Relaxed structures: Ni(001) on TaN-ended TaN(11−21) (ε-TaN structure)

The metal film is strained to fit the substrate, and the learned potential PET-MAD placed it. DFT then relaxed the substrate's upper half and the film's two nearest planes, with the rest of the film rigid.

The substrate's slab alone (45 N and 45 Ta atoms), relaxed in r2SCAN+rVV10:
90
Lattice="-6.792 5.886 0 -4.2553 -11.7721 0 0 0 26.9809" pbc="T T F"
N -5.984 -9.037 5.5
N -6.83 -3.151 5.5
N -7.675 2.735 5.5
Ta -6.024 -7.31 6.257
N -9.786 -4.206 6.33
N -3.84 -4.206 6.33
Ta -6.869 -1.424 6.257
Ta -0.923 -1.423 6.257
N -4.685 1.68 6.33
N -7.379 -5.824 6.574
N -8.225 0.062 6.574
N -2.278 0.062 6.574
Ta -4.994 -10.115 6.729
Ta -5.839 -4.229 6.729
Ta -6.685 1.657 6.729
Ta -9.409 -6.07 6.825
Ta -3.463 -6.07 6.825
Ta -4.309 -0.184 6.825
Ta -8.807 -3.234 7.735
Ta -2.861 -3.234 7.735
Ta -3.707 2.652 7.735
N -5.143 -5.962 8.11
N -5.989 -0.076 8.11
N -0.043 -0.076 8.11
N -6.184 -9.804 8.535
N -8.818 -7.451 8.486
N -2.871 -7.451 8.486
N -7.03 -3.917 8.535
N -3.717 -1.565 8.486
N -7.876 1.968 8.535
Ta -4.934 -7.989 8.735
Ta -7.198 -6.026 8.731
Ta -5.779 -2.103 8.735
Ta -8.044 -0.139 8.731
Ta -2.097 -0.139 8.731
Ta -6.625 3.783 8.735
Ta -10.202 -4.91 9.685
Ta -4.255 -4.91 9.685
Ta -5.101 0.976 9.685
N -6.565 -7.569 10.104
N -7.411 -1.683 10.104
N -1.464 -1.683 10.104
N -4.271 -9.149 10.471
N -8.434 -5.537 10.457
N -2.487 -5.537 10.457
N -5.117 -3.263 10.471
N -3.333 0.349 10.457
N -5.963 2.623 10.471
Ta -6.385 -9.643 10.663
Ta -8.624 -7.693 10.658
Ta -7.231 -3.757 10.663
Ta -9.47 -1.807 10.658
Ta -3.524 -1.807 10.658
Ta -8.076 2.129 10.663
Ta -5.675 -6.558 11.635
Ta -6.521 -0.672 11.635
Ta -0.575 -0.672 11.635
N -8.788 -3.29 12.105
N -2.842 -3.29 12.105
N -3.687 2.596 12.105
N -3.882 -7.19 12.362
N -6.557 -4.872 12.363
N -4.728 -1.304 12.362
N -7.402 1.013 12.363
N -1.456 1.014 12.363
N -5.573 4.582 12.362
Ta -4.093 -9.338 12.616
Ta -8.653 -5.385 12.614
Ta -2.706 -5.385 12.614
Ta -4.939 -3.452 12.616
Ta -3.552 0.501 12.614
Ta -5.785 2.434 12.616
Ta -7.022 -8.111 13.611
Ta -7.868 -2.225 13.611
Ta -1.921 -2.225 13.611
N -10.281 -5.008 13.939
N -4.335 -5.008 13.939
N -5.181 0.878 13.939
N -5.268 -8.83 14.389
Ta -4.155 -7.022 14.376
N -7.987 -6.475 14.387
Ta -6.356 -5.117 14.376
N -6.113 -2.944 14.389
Ta -5 -1.136 14.376
N -8.832 -0.589 14.387
N -2.886 -0.589 14.387
Ta -7.201 0.769 14.376
Ta -1.255 0.769 14.376
N -6.959 2.942 14.389
Ta -5.846 4.75 14.376

The strained film alone (68 Ni atoms), relaxed in r2SCAN+rVV10:
68
Lattice="-6.792 5.886 0 -4.2553 -11.7721 0 0 0 26.9809" pbc="T T F"
Ni -4.548 -9.429 16.696
Ni -7.595 -7.698 16.696
Ni -5.246 -7.005 16.696
Ni -2.897 -6.313 16.696
Ni -10.642 -5.966 16.696
Ni -8.293 -5.274 16.696
Ni -5.944 -4.582 16.696
Ni -3.595 -3.889 16.696
Ni -1.246 -3.197 16.696
Ni -8.991 -2.85 16.696
Ni -6.642 -2.158 16.696
Ni -4.293 -1.465 16.696
Ni -1.944 -0.773 16.696
Ni -7.34 0.266 16.696
Ni -4.991 0.958 16.696
Ni -2.642 1.651 16.696
Ni -5.689 3.382 16.696
Ni -6.072 -8.563 18.336
Ni -3.723 -7.871 18.336
Ni -9.119 -6.832 18.336
Ni -6.77 -6.14 18.336
Ni -4.421 -5.447 18.336
Ni -2.072 -4.755 18.336
Ni -9.817 -4.409 18.336
Ni -7.468 -3.716 18.336
Ni -5.119 -3.024 18.336
Ni -2.77 -2.331 18.336
Ni -8.166 -1.292 18.336
Ni -5.817 -0.6 18.336
Ni -3.468 0.093 18.336
Ni -1.119 0.785 18.336
Ni -6.515 1.824 18.336
Ni -4.166 2.516 18.336
Ni -7.213 4.247 18.336
Ni -4.549 -9.43 20.074
Ni -7.596 -7.699 20.074
Ni -5.247 -7.006 20.074
Ni -2.898 -6.314 20.074
Ni -10.643 -5.968 20.074
Ni -8.294 -5.275 20.074
Ni -5.945 -4.583 20.074
Ni -3.596 -3.89 20.074
Ni -1.247 -3.198 20.074
Ni -8.992 -2.852 20.074
Ni -6.643 -2.159 20.074
Ni -4.294 -1.467 20.074
Ni -1.945 -0.774 20.074
Ni -7.341 0.265 20.074
Ni -4.992 0.957 20.074
Ni -2.643 1.65 20.074
Ni -5.69 3.381 20.074
Ni -6.073 -8.564 21.807
Ni -3.724 -7.872 21.807
Ni -9.12 -6.833 21.807
Ni -6.771 -6.141 21.807
Ni -4.422 -5.448 21.807
Ni -2.073 -4.756 21.807
Ni -9.818 -4.41 21.807
Ni -7.469 -3.717 21.807
Ni -5.12 -3.025 21.807
Ni -2.771 -2.332 21.807
Ni -8.167 -1.293 21.807
Ni -5.818 -0.601 21.807
Ni -3.469 0.092 21.807
Ni -1.12 0.784 21.807
Ni -6.516 1.823 21.807
Ni -4.167 2.515 21.807
Ni -7.214 4.246 21.807
